Relaxed structures: P4/nmm PbClF(001) on R-3m KErS2(0001)

5 cells of PbClF(001) on 6 of KErS2(0001), with [100] along [11-20]; the film is strained by +1.2% and −2.6% in the plane and +1.2% along its normal. The learned potential PET-MAD placed the film on the substrate, for up to three pairs of terminations. DFT then relaxed up to 6 Å on each side of the interface, with the rest of the substrate held and the rest of the film rigid, and the same atoms of each slab alone.

The interface (30 Cl, 18 Er, 30 F, 18 K, 30 Pb and 36 S atoms), relaxed in r2SCAN+rVV10:
162
Lattice="-1.9898 3.4464 0 -17.9079 -10.3391 0 0 0 57.6" pbc="T T F"
K -15.941 -6.907 6.904
K -9.972 -3.461 6.904
K -4.003 -0.015 6.904
S -17.907 -8.04 8.795
S -13.932 -8.043 8.763
S -11.938 -4.593 8.795
S -7.963 -4.596 8.763
S -5.969 -1.147 8.795
S -1.993 -1.15 8.763
Er -15.938 -9.201 10.298
Er -9.968 -5.755 10.298
Er -13.915 -5.739 10.259
Er -7.946 -2.292 10.259
Er -3.999 -2.308 10.298
Er -1.976 1.154 10.259
S -15.905 -6.884 11.786
S -11.953 -6.9 11.788
S -5.983 -3.453 11.788
S -9.936 -3.437 11.786
S -3.967 0.009 11.786
S -0.014 -0.007 11.788
K -17.908 -8.041 13.924
K -13.928 -8.041 13.924
K -11.939 -4.595 13.924
K -7.959 -4.595 13.924
K -5.969 -1.149 13.924
K -1.99 -1.149 13.924
S -15.918 -9.19 16.089
S -13.928 -5.744 16.089
S -9.949 -5.744 16.089
S -7.959 -2.298 16.089
S -3.979 -2.298 16.089
S -1.99 1.149 16.089
Er -15.918 -6.893 17.557
Er -11.939 -6.893 17.557
Er -9.949 -3.446 17.557
Er -5.969 -3.446 17.557
Er -3.979 0 17.557
Er 0 0 17.557
S -17.908 -8.041 19.026
S -13.928 -8.041 19.026
S -11.939 -4.595 19.026
S -7.959 -4.595 19.026
S -5.969 -1.149 19.026
S -1.99 -1.149 19.026
K -15.918 -9.19 21.19
K -13.928 -5.744 21.19
K -9.949 -5.744 21.19
K -7.959 -2.298 21.19
K -3.979 -2.298 21.19
K -1.99 1.149 21.19
S -17.899 -10.333 23.345
S -15.928 -6.897 23.347
S -11.935 -6.888 23.343
S -9.96 -3.451 23.353
S -5.957 -3.437 23.363
S -3.993 -0.006 23.358
Er -17.925 -8.05 24.841
Er -13.915 -8.032 24.82
Er -11.967 -4.609 24.843
Er -7.945 -4.585 24.824
Er -1.975 -1.138 24.821
Er -5.989 -1.157 24.87
S -15.918 -9.189 26.289
S -13.943 -5.751 26.283
S -9.961 -5.747 26.283
S -7.971 -2.302 26.294
S -3.971 -2.289 26.312
S -1.986 1.153 26.277
K -15.939 -6.905 28.214
K -9.972 -3.453 28.191
K -3.929 0.035 28.213
Cl -16.33 -9.396 30.815
Cl -9.228 -5.298 30.82
Cl -2.126 -1.195 30.795
Cl -12.879 -7.406 30.864
Cl -5.646 -3.217 30.884
Pb -1.268 1.602 31.941
Pb -12.071 -4.641 31.98
Pb -8.405 -2.514 32.009
Pb -4.909 -0.494 32.05
Pb -15.594 -6.673 32.084
F -11.035 -6.343 33.447
F -10.25 -3.584 33.438
F -0.287 -0.129 33.413
F -3.049 0.57 33.435
F -14.614 -8.407 33.536
F -17.43 -7.728 33.457
F -13.801 -5.629 33.484
F -7.451 -4.262 33.483
F -3.872 -2.193 33.508
F -6.663 -1.516 33.484
Pb -9.248 -5.303 34.937
Pb -16.421 -9.444 34.986
Pb -12.815 -7.361 35.023
Pb -5.668 -3.237 35.029
Pb -2.068 -1.159 34.953
Cl -15.612 -6.68 36.018
Cl -12.03 -4.612 36.018
Cl -8.449 -2.544 36.018
Cl -4.867 -0.477 36.018
Cl -1.285 1.591 36.018
Cl -16.404 -9.438 38.176
Cl -12.823 -7.37 38.176
Cl -9.241 -5.302 38.176
Cl -5.66 -3.234 38.176
Cl -2.078 -1.166 38.176
Pb -15.611 -6.68 39.238
Pb -12.03 -4.612 39.238
Pb -8.448 -2.544 39.238
Pb -4.866 -0.476 39.238
Pb -1.285 1.591 39.238
F -14.618 -8.402 40.748
F -17.402 -7.716 40.726
F -11.036 -6.335 40.748
F -13.82 -5.648 40.726
F -7.455 -4.267 40.748
F -10.239 -3.58 40.726
F -3.873 -2.199 40.748
F -6.657 -1.512 40.726
F -0.292 -0.131 40.748
F -3.076 0.556 40.726
Pb -16.406 -9.434 42.234
Pb -12.824 -7.366 42.234
Pb -9.243 -5.299 42.234
Pb -5.661 -3.231 42.234
Pb -2.079 -1.163 42.234
Cl -15.612 -6.68 43.297
Cl -12.03 -4.612 43.297
Cl -8.449 -2.544 43.297
Cl -4.867 -0.477 43.297
Cl -1.285 1.591 43.297
Cl -16.404 -9.438 45.455
Cl -12.823 -7.37 45.455
Cl -9.241 -5.302 45.455
Cl -5.66 -3.234 45.455
Cl -2.078 -1.166 45.455
Pb -15.61 -6.68 46.539
Pb -12.029 -4.612 46.539
Pb -8.447 -2.544 46.539
Pb -4.865 -0.476 46.539
Pb -1.284 1.592 46.539
F -14.612 -8.402 48.048
F -17.399 -7.712 48.027
F -11.031 -6.334 48.048
F -13.818 -5.644 48.027
F -7.449 -4.266 48.048
F -10.236 -3.576 48.027
F -3.868 -2.198 48.048
F -6.655 -1.508 48.027
F -0.286 -0.13 48.048
F -3.073 0.559 48.027
Pb -16.412 -9.438 49.546
Pb -12.83 -7.37 49.546
Pb -9.249 -5.302 49.546
Pb -5.667 -3.234 49.546
Pb -2.086 -1.166 49.546
Cl -15.604 -6.681 50.657
Cl -12.022 -4.613 50.657
Cl -8.441 -2.545 50.657
Cl -4.859 -0.477 50.657
Cl -1.278 1.591 50.657

The strained slab of P4/nmm PbClF(001) alone (30 Cl, 30 F and 30 Pb atoms), relaxed in r2SCAN+rVV10:
90
Lattice="-1.9898 3.4464 0 -17.9079 -10.3391 0 0 0 33.6" pbc="T T F"
Cl -16.41 -9.435 6.923
Cl -12.83 -7.369 6.923
Cl -9.246 -5.303 6.924
Cl -5.664 -3.232 6.928
Cl -2.082 -1.163 6.928
Pb -15.62 -6.681 8.019
Pb -12.038 -4.613 8.019
Pb -8.454 -2.546 8.022
Pb -4.874 -0.475 8.024
Pb -1.29 1.591 8.023
F -14.622 -8.404 9.518
F -17.406 -7.712 9.507
F -11.04 -6.335 9.518
F -13.825 -5.647 9.505
F -7.457 -4.269 9.523
F -10.242 -3.573 9.509
F -3.877 -2.197 9.523
F -6.66 -1.509 9.509
F -0.29 -0.133 9.523
F -3.077 0.557 9.508
Pb -16.412 -9.437 11.009
Pb -12.831 -7.37 11.006
Pb -9.249 -5.3 11.009
Pb -5.666 -3.233 11.011
Pb -2.084 -1.167 11.01
Cl -15.615 -6.681 12.078
Cl -12.034 -4.613 12.078
Cl -8.452 -2.545 12.078
Cl -4.871 -0.477 12.078
Cl -1.289 1.59 12.078
Cl -16.408 -9.438 14.236
Cl -12.826 -7.37 14.236
Cl -9.245 -5.303 14.236
Cl -5.663 -3.235 14.236
Cl -2.082 -1.167 14.236
Pb -15.615 -6.681 15.298
Pb -12.033 -4.613 15.298
Pb -8.452 -2.545 15.298
Pb -4.87 -0.477 15.298
Pb -1.288 1.591 15.298
F -14.622 -8.403 16.808
F -17.406 -7.716 16.786
F -11.04 -6.335 16.808
F -13.824 -5.648 16.786
F -7.458 -4.268 16.808
F -10.243 -3.581 16.786
F -3.877 -2.2 16.808
F -6.661 -1.513 16.786
F -0.295 -0.132 16.808
F -3.079 0.555 16.786
Pb -16.409 -9.435 18.294
Pb -12.828 -7.367 18.294
Pb -9.246 -5.299 18.294
Pb -5.665 -3.232 18.294
Pb -2.083 -1.164 18.294
Cl -15.615 -6.681 19.357
Cl -12.034 -4.613 19.357
Cl -8.452 -2.545 19.357
Cl -4.871 -0.477 19.357
Cl -1.289 1.59 19.357
Cl -16.408 -9.438 21.515
Cl -12.826 -7.37 21.515
Cl -9.245 -5.303 21.515
Cl -5.663 -3.235 21.515
Cl -2.082 -1.167 21.515
Pb -15.614 -6.68 22.599
Pb -12.032 -4.613 22.599
Pb -8.451 -2.545 22.599
Pb -4.869 -0.477 22.599
Pb -1.287 1.591 22.599
F -14.616 -8.402 24.108
F -17.403 -7.712 24.087
F -11.034 -6.335 24.108
F -13.821 -5.645 24.087
F -7.453 -4.267 24.108
F -10.24 -3.577 24.087
F -3.871 -2.199 24.108
F -6.658 -1.509 24.087
F -0.29 -0.131 24.108
F -3.077 0.559 24.087
Pb -16.416 -9.438 25.606
Pb -12.834 -7.37 25.606
Pb -9.252 -5.303 25.606
Pb -5.671 -3.235 25.606
Pb -2.089 -1.167 25.606
Cl -15.608 -6.681 26.716
Cl -12.026 -4.614 26.716
Cl -8.444 -2.546 26.716
Cl -4.863 -0.478 26.716
Cl -1.281 1.59 26.716
